Relaxed surfaces of Mn3Al10 (P63/mmc)

Miller indices refer to the conventional cell with roughly a = 7.5 Å, c = 7.8 Å. A slab's termination, or an adsorbate's site, needn't be the most stable one. Unless it was free, the lattice is the bulk crystal's, which may come from another functional.

A (0001) slab (40 Al and 12 Mn atoms, net moment 1.4 μB), relaxed in r2SCAN with the first 22 atoms held:
52
Lattice="7.5172 0 0 -3.7586 6.5101 0 0 0 29.511" pbc="T T F"
Al 0 2.658 11.569
Al -1.457 5.181 11.569
Al 1.457 5.181 11.569
Al 3.759 0.555 13.038
Mn 1.323 0.764 13.038
Mn 6.195 0.764 13.038
Al 2.36 2.978 13.038
Al 5.158 2.978 13.038
Mn 3.759 4.983 13.038
Al 0 2.658 14.507
Al -1.457 5.181 14.507
Al 1.457 5.181 14.507
Al 0 0 15.004
Al 2.302 1.329 15.501
Al 5.216 1.329 15.501
Al 3.759 3.852 15.501
Mn 0 1.527 16.97
Al -1.399 3.532 16.97
Al 1.399 3.532 16.97
Mn -2.436 5.746 16.97
Mn 2.436 5.746 16.97
Al 0 5.956 16.97
Al 0 0 6.973
Al 2.297 1.326 7.739
Al 5.221 1.326 7.739
Al 3.759 3.858 7.739
Al -1.377 3.545 9.03
Al 1.377 3.545 9.03
Al 0 5.93 9.03
Mn 0 1.498 9.073
Mn -2.462 5.761 9.073
Mn 2.462 5.761 9.073
Al 2.312 1.335 10.589
Al 5.205 1.335 10.589
Al 3.759 3.84 10.589
Al 0 0 11.076
Al 2.302 1.329 18.445
Al 5.215 1.329 18.445
Al 3.759 3.852 18.445
Al 0 0 18.947
Al 0 2.665 19.392
Al -1.451 5.178 19.392
Al 1.451 5.178 19.392
Al 3.759 0.601 20.972
Mn 1.279 0.738 20.983
Mn 6.239 0.738 20.983
Al 2.4 2.954 20.972
Al 5.117 2.954 20.972
Mn 3.759 5.034 20.983
Al 0 2.695 22.154
Al -1.425 5.163 22.154
Al 1.425 5.163 22.154

A (10-10) slab (40 Al and 12 Mn atoms), relaxed in r2SCAN:
52
Lattice="7.5172 0 0 0 7.864 0 0 0 26.7456" pbc="T T F"
Al 1.333 5.898 7.174
Al 6.184 5.898 7.174
Al 3.759 4.559 7.489
Al 3.759 7.237 7.489
Mn 3.759 1.966 8.367
Al 1.43 0.447 8.779
Al 6.088 0.447 8.779
Al 1.43 3.485 8.779
Al 6.088 3.485 8.779
Mn 2.422 5.898 9.499
Mn 5.095 5.898 9.499
Al 0 5.898 9.576
Al 3.759 0.007 10.125
Al 3.759 3.925 10.125
Al 0 1.966 10.619
Mn 2.434 1.966 10.832
Mn 5.083 1.966 10.832
Al 1.477 4.423 11.465
Al 6.04 4.423 11.465
Al 1.477 7.373 11.465
Al 6.04 7.373 11.465
Mn 3.759 5.898 11.699
Al 3.759 0.495 12.778
Al 3.759 3.437 12.778
Al 1.392 1.966 13.056
Al 6.125 1.966 13.056
Al 2.367 5.898 13.69
Al 5.151 5.898 13.69
Al 0 4.427 13.968
Al 0 7.369 13.968
Mn 0 1.966 15.046
Al 2.281 0.491 15.28
Al 5.236 0.491 15.28
Al 2.281 3.441 15.28
Al 5.236 3.441 15.28
Mn 1.324 5.898 15.914
Mn 6.193 5.898 15.914
Al 3.759 5.898 16.126
Al 0 3.939 16.62
Al 0 7.857 16.62
Mn 1.336 1.966 17.247
Al 3.759 1.966 17.169
Mn 6.181 1.966 17.247
Al 2.329 4.379 17.967
Al 5.188 4.379 17.967
Al 2.329 7.417 17.967
Al 5.188 7.417 17.967
Mn 0 5.898 18.378
Al 0 0.627 19.256
Al 0 3.305 19.256
Al 2.425 1.966 19.572
Al 5.092 1.966 19.572

A (10-11) slab (60 Al and 18 Mn atoms, net moment 0.1 μB), relaxed in r2SCAN with the first 32 atoms held:
78
Lattice="7.5172 0 0 3.7586 10.209 0 0 0 28.6947" pbc="T T F"
Al 3.759 1.906 11.448
Mn 7.517 9.627 11.371
Mn 3.759 4.395 11.525
Al 1.457 0.676 12.155
Al 6.06 0.676 12.155
Al 3.759 7.013 12.225
Al 6.06 5.4 12.615
Al 8.974 5.4 12.615
Al 6.118 8.348 12.915
Al 8.916 8.348 12.915
Al 7.517 3.067 13.129
Mn 2.436 2.934 13.29
Mn 5.081 2.934 13.29
Al 3.759 0.594 13.812
Al 3.759 4.935 13.955
Al 3.759 9.276 14.099
Mn 5.081 6.936 14.621
Mn 9.953 6.936 14.621
Al 7.517 6.803 14.782
Al 1.399 1.522 14.996
Al 6.118 1.522 14.996
Al 6.06 4.471 15.296
Al 8.974 4.471 15.296
Al 3.759 2.857 15.686
Al 6.06 9.194 15.756
Al 8.974 9.194 15.756
Mn 3.759 5.476 16.386
Mn 7.517 0.243 16.54
Al 3.759 7.964 16.463
Al 7.517 2.861 17.24
Al 6.06 6.734 17.169
Al 8.974 6.734 17.169
Al 3.759 1.136 7.279
Al 2.402 4.89 7.319
Al 5.116 4.89 7.319
Al 5.137 9.57 7.672
Al 9.898 9.57 7.672
Al 1.368 2.435 7.82
Al 6.149 2.435 7.82
Al 3.759 7.227 7.886
Mn 6.205 7.058 8.204
Mn 8.83 7.058 8.204
Al 7.517 4.846 8.665
Al 7.517 9.088 8.807
Al 3.759 3.259 9.129
Mn 2.446 0.901 9.587
Mn 5.071 0.901 9.587
Al 7.517 0.799 9.682
Al 2.379 5.728 10.001
Al 5.139 5.728 10.001
Al 5.225 8.627 10.269
Al 9.809 8.627 10.269
Al 7.517 7.02 10.647
Al 1.442 3.161 10.717
Al 6.075 3.161 10.717
Al 2.307 1.265 17.637
Al 5.21 1.265 17.637
Al 2.373 4.191 17.96
Al 5.145 4.191 17.96
Al 7.517 9.121 18.201
Mn 5.078 8.991 18.294
Mn 9.957 8.991 18.294
Al 3.759 6.647 18.827
Al 7.517 0.803 18.961
Al 7.517 5.076 19.136
Mn 1.301 2.79 19.687
Mn 6.216 2.79 19.687
Al 3.759 2.712 19.982
Al 6.119 7.553 20.056
Al 8.916 7.553 20.056
Al 2.339 0.335 20.28
Al 5.178 0.335 20.28
Al 3.759 8.945 20.636
Al 2.314 5.017 20.765
Al 5.203 5.017 20.765
Mn 7.517 1.187 21.51
Al 7.517 3.783 21.665
Mn 7.517 6.238 21.713

A (10-12) slab (80 Al and 24 Mn atoms), relaxed in r2SCAN:
104
Lattice="7.5172 0 0 0 15.2108 0 0 0 27.5096" pbc="T T F"
Mn 1.291 0.361 7.3
Mn 6.226 0.361 7.3
Al 0 13.294 7.335
Al 3.759 0.614 7.367
Al 2.379 2.924 7.671
Al 5.139 2.924 7.671
Mn 3.759 7.451 7.65
Al 0 4.626 7.812
Al 3.759 9.774 8.432
Al 2.393 13.692 8.53
Al 5.124 13.692 8.53
Al 0 2.069 8.593
Al 1.419 11.156 8.606
Al 6.098 11.156 8.606
Al 2.362 5.651 8.761
Al 5.156 5.651 8.761
Al 1.408 8.261 8.916
Al 6.109 8.261 8.916
Mn 3.759 11.937 9.579
Al 0 14.728 9.708
Al 2.303 1.162 9.825
Al 5.214 1.162 9.825
Mn 1.317 3.705 9.979
Mn 6.2 3.705 9.979
Al 3.759 3.585 10.071
Al 0 6.087 10.275
Al 3.759 7.688 10.434
Mn 2.453 9.978 10.739
Mn 5.064 9.978 10.739
Al 0 10.188 10.751
Al 1.46 12.576 11.001
Al 6.057 12.576 11.001
Mn 0 1.729 11.146
Al 3.759 14.192 11.131
Al 2.311 5.463 11.781
Al 5.206 5.463 11.781
Al 1.401 8.094 11.899
Al 6.116 8.094 11.899
Al 0 4.061 12.066
Al 3.759 11.65 12.07
Al 1.398 0.035 12.232
Al 6.119 0.035 12.232
Al 2.305 2.678 12.317
Al 5.212 2.678 12.317
Mn 0 6.389 12.965
Al 3.759 9.121 13.016
Al 1.463 10.787 13.199
Al 6.055 10.787 13.199
Mn 2.441 13.342 13.356
Mn 5.077 13.342 13.356
Al 0 13.164 13.496
Al 3.759 0.513 13.652
Al 0 2.046 13.858
Al 3.759 4.606 14.014
Mn 1.318 4.427 14.154
Mn 6.199 4.427 14.154
Al 2.296 6.982 14.311
Al 5.221 6.982 14.311
Al 0 8.649 14.494
Mn 3.759 11.38 14.545
Al 1.453 15.091 15.193
Al 6.064 15.091 15.193
Al 2.36 2.523 15.278
Al 5.157 2.523 15.278
Al 0 6.12 15.44
Al 3.759 13.709 15.444
Al 2.358 9.675 15.611
Al 5.16 9.675 15.611
Al 1.448 12.306 15.729
Al 6.07 12.306 15.729
Mn 3.759 0.829 16.364
Al 0 3.577 16.379
Al 2.299 5.193 16.509
Al 5.219 5.193 16.509
Al 3.759 7.581 16.759
Mn 1.306 7.791 16.772
Mn 6.212 7.791 16.772
Al 0 10.081 17.076
Al 3.759 11.683 17.235
Al 0 14.185 17.439
Mn 2.441 14.064 17.531
Mn 5.076 14.064 17.531
Al 1.455 1.397 17.685
Al 6.062 1.397 17.685
Al 3.759 3.041 17.802
Mn 0 5.833 17.931
Al 2.35 9.508 18.594
Al 5.167 9.508 18.594
Al 1.397 12.118 18.75
Al 6.12 12.118 18.75
Al 3.759 0.49 18.917
Al 2.34 6.613 18.904
Al 5.178 6.613 18.904
Al 1.366 4.078 18.98
Al 6.152 4.078 18.98
Al 0 7.996 19.079
Al 3.759 13.143 19.698
Al 1.38 14.846 19.839
Al 6.137 14.846 19.839
Mn 0 10.318 19.86
Al 0 1.945 20.143
Mn 2.468 2.198 20.21
Mn 5.049 2.198 20.21
Al 3.759 4.476 20.175

A (10-13) slab (100 Al and 30 Mn atoms, net moment 1.6 μB), relaxed in r2SCAN with the first 48 atoms held:
130
Lattice="7.5172 0 0 3.7586 21.0542 0 0 0 27.0072" pbc="T T F"
Al 7.517 11.694 11.226
Al 2.36 0.909 11.329
Al 5.158 0.909 11.329
Al 7.517 7.057 11.509
Al 3.759 14.193 11.803
Al 7.517 4.406 12.041
Mn 3.759 9.762 12.003
Mn 7.517 20.104 12.078
Al 7.517 15.673 12.279
Al 7.517 1.755 12.572
Al 2.36 7.903 12.752
Al 5.158 7.903 12.752
Mn 6.195 17.978 12.934
Mn 8.84 17.978 12.934
Al 3.759 18.172 12.856
Al 2.302 3.359 12.998
Al 5.216 3.359 12.998
Al 6.06 13.332 13.221
Al 8.974 13.332 13.221
Al 6.06 10.495 13.292
Al 8.974 10.495 13.292
Al 3.759 11.914 13.256
Al 5.216 20.468 13.515
Al 9.819 20.468 13.515
Mn 1.323 5.849 13.579
Mn 6.195 5.849 13.579
Al 3.759 5.655 13.657
Al 5.158 15.925 13.761
Al 9.877 15.925 13.761
Al 3.759 1.018 13.941
Al 7.517 8.154 14.234
Mn 7.517 3.723 14.435
Mn 3.759 14.065 14.51
Al 7.517 19.421 14.472
Al 3.759 9.634 14.71
Al 7.517 16.77 15.004
Al 1.399 1.864 15.184
Al 6.118 1.864 15.184
Al 7.517 12.133 15.287
Mn 2.436 11.94 15.365
Mn 5.081 11.94 15.365
Al 5.216 18.374 15.43
Al 9.819 18.374 15.43
Al 2.302 4.456 15.723
Al 5.216 4.456 15.723
Al 7.517 5.875 15.688
Al 2.302 7.293 15.653
Al 5.216 7.293 15.653
Mn 7.517 0.925 7.005
Al 3.759 6.745 7.63
Mn 2.47 9 7.961
Mn 5.047 9 7.961
Al 7.517 9.228 8.049
Al 5.128 20.066 7.951
Al 9.907 20.066 7.951
Al 7.517 3.114 8.127
Al 5.177 15.497 8.344
Al 9.858 15.497 8.344
Al 2.356 1.544 8.392
Al 5.162 1.544 8.392
Al 2.337 4.443 8.528
Al 5.18 4.443 8.528
Mn 6.223 17.898 8.633
Mn 8.812 17.898 8.633
Al 6.148 11.458 8.737
Al 8.887 11.458 8.737
Al 3.759 17.787 8.747
Al 1.365 6.956 8.867
Al 6.152 6.956 8.867
Al 3.759 13.213 9.189
Al 7.517 20.226 9.328
Al 3.759 10.516 9.475
Mn 7.517 15.817 9.479
Mn 7.517 5.057 9.625
Al 7.517 0.723 9.801
Al 3.759 7.802 10.192
Al 6.153 13.943 10.333
Al 8.881 13.943 10.333
Mn 1.305 2.946 10.455
Mn 6.213 2.946 10.455
Al 3.759 3.145 10.486
Al 6.052 9.389 10.571
Al 8.983 9.389 10.571
Al 7.517 17.957 10.816
Al 5.205 19.397 10.801
Al 9.829 19.397 10.801
Al 5.204 16.55 10.91
Al 9.831 16.55 10.91
Al 2.301 5.467 11.119
Al 5.216 5.467 11.119
Mn 2.441 11.873 11.132
Mn 5.076 11.873 11.132
Al 6.054 14.405 15.946
Al 8.981 14.405 15.946
Al 3.759 20.689 16.047
Al 6.135 9.874 16.136
Al 8.899 9.874 16.136
Mn 6.214 20.886 16.068
Mn 8.82 20.886 16.068
Al 3.759 16.004 16.327
Al 3.759 2.083 16.72
Mn 7.517 8.031 16.891
Mn 7.517 18.766 16.912
Al 3.759 13.284 17.021
Al 7.517 3.615 17.128
Al 3.759 10.581 17.31
Al 6.155 16.845 17.66
Al 8.879 16.845 17.66
Mn 1.306 5.988 17.833
Mn 6.212 5.988 17.833
Al 3.759 6.075 17.779
Al 6.088 12.266 17.859
Al 8.947 12.266 17.859
Al 5.179 19.388 18.014
Al 9.856 19.388 18.014
Al 1.425 1.287 18.113
Al 6.093 1.287 18.113
Al 2.277 8.376 18.276
Al 5.24 8.376 18.276
Al 7.517 14.544 18.41
Al 7.517 20.747 18.385
Mn 5.049 14.783 18.56
Mn 9.986 14.783 18.56
Al 2.348 3.857 18.722
Al 5.169 3.857 18.722
Al 7.517 10.032 18.663
Al 3.759 17.034 18.892
Mn 3.759 1.881 19.507
Al 7.517 7.545 19.501
Al 7.517 4.875 19.724

A (0001) slab (80 Al and 24 Mn atoms), relaxed in r2SCAN:
104
Lattice="7.5172 0 0 0 13.0203 0 0 0 30.008" pbc="T T F"
Al 0 13.014 6.977
Al 2.295 1.304 7.743
Al 5.223 1.304 7.743
Al 3.759 3.777 7.824
Al 1.42 7.886 7.831
Al 6.097 7.886 7.831
Al 0 10.389 7.753
Al 1.371 3.541 9.028
Al 6.146 3.541 9.028
Mn 2.481 5.767 8.977
Mn 5.036 5.767 8.977
Al 0 5.913 9.008
Mn 3.759 7.999 8.992
Al 2.391 10.073 9.047
Al 5.126 10.073 9.047
Mn 0 1.493 9.089
Mn 1.296 12.279 9.085
Mn 6.222 12.279 9.085
Al 3.759 12.447 9.057
Al 2.314 1.334 10.595
Al 5.203 1.334 10.595
Al 3.759 3.841 10.605
Al 1.45 7.849 10.602
Al 6.067 7.849 10.602
Al 0 10.351 10.59
Al 3.759 6.509 11.025
Al 0 13.018 11.086
Al 1.456 5.18 11.541
Al 6.062 5.18 11.541
Al 0 2.658 11.562
Al 3.759 9.173 11.558
Al 2.306 11.69 11.574
Al 5.211 11.69 11.574
Mn 1.319 0.766 13.045
Mn 6.198 0.766 13.045
Mn 3.759 4.986 13.001
Al 0 7.064 13.045
Mn 2.438 7.27 13
Mn 5.08 7.27 13
Mn 0 11.494 13.044
Al 3.759 0.553 13.061
Al 2.361 2.976 13.056
Al 5.156 2.976 13.056
Al 1.399 9.489 13.053
Al 6.118 9.489 13.053
Al 0 2.656 14.518
Al 1.454 5.18 14.499
Al 6.063 5.18 14.499
Al 3.759 9.168 14.506
Al 2.299 11.691 14.522
Al 5.218 11.691 14.522
Al 0 0.002 15.025
Al 3.759 6.508 14.983
Al 2.304 1.33 15.51
Al 5.213 1.33 15.51
Al 3.759 3.853 15.49
Al 1.459 7.839 15.486
Al 6.058 7.839 15.486
Al 0 10.362 15.502
Al 0 5.957 16.947
Mn 0 1.524 17.007
Al 1.398 3.534 16.953
Al 6.119 3.534 16.953
Mn 2.439 5.744 16.963
Mn 5.078 5.744 16.963
Mn 3.759 8.036 16.964
Al 2.359 10.041 16.955
Al 5.158 10.041 16.955
Mn 1.321 12.261 17.008
Mn 6.196 12.261 17.008
Al 3.759 12.466 16.963
Al 3.759 3.852 18.446
Al 1.452 7.84 18.434
Al 6.065 7.84 18.434
Al 2.303 1.33 18.467
Al 5.214 1.33 18.467
Al 0 10.357 18.45
Al 3.759 6.512 18.923
Al 0 0.001 18.983
Al 0 2.669 19.403
Al 1.444 5.176 19.413
Al 6.073 5.176 19.413
Al 3.759 9.18 19.418
Al 2.308 11.681 19.406
Al 5.209 11.681 19.406
Mn 3.759 5.017 20.92
Mn 2.463 7.251 20.923
Mn 5.054 7.251 20.923
Al 3.759 0.597 21
Mn 1.278 0.743 21.031
Mn 6.239 0.743 21.031
Al 2.388 2.97 20.98
Al 5.13 2.97 20.98
Al 0 7.084 20.951
Al 1.368 9.457 20.961
Al 6.15 9.457 20.961
Mn 0 11.531 21.016
Al 0 2.733 22.184
Al 2.339 11.644 22.177
Al 5.179 11.644 22.177
Al 1.464 5.206 22.265
Al 6.053 5.206 22.265
Al 3.759 9.142 22.255
Al 3.759 6.516 23.031
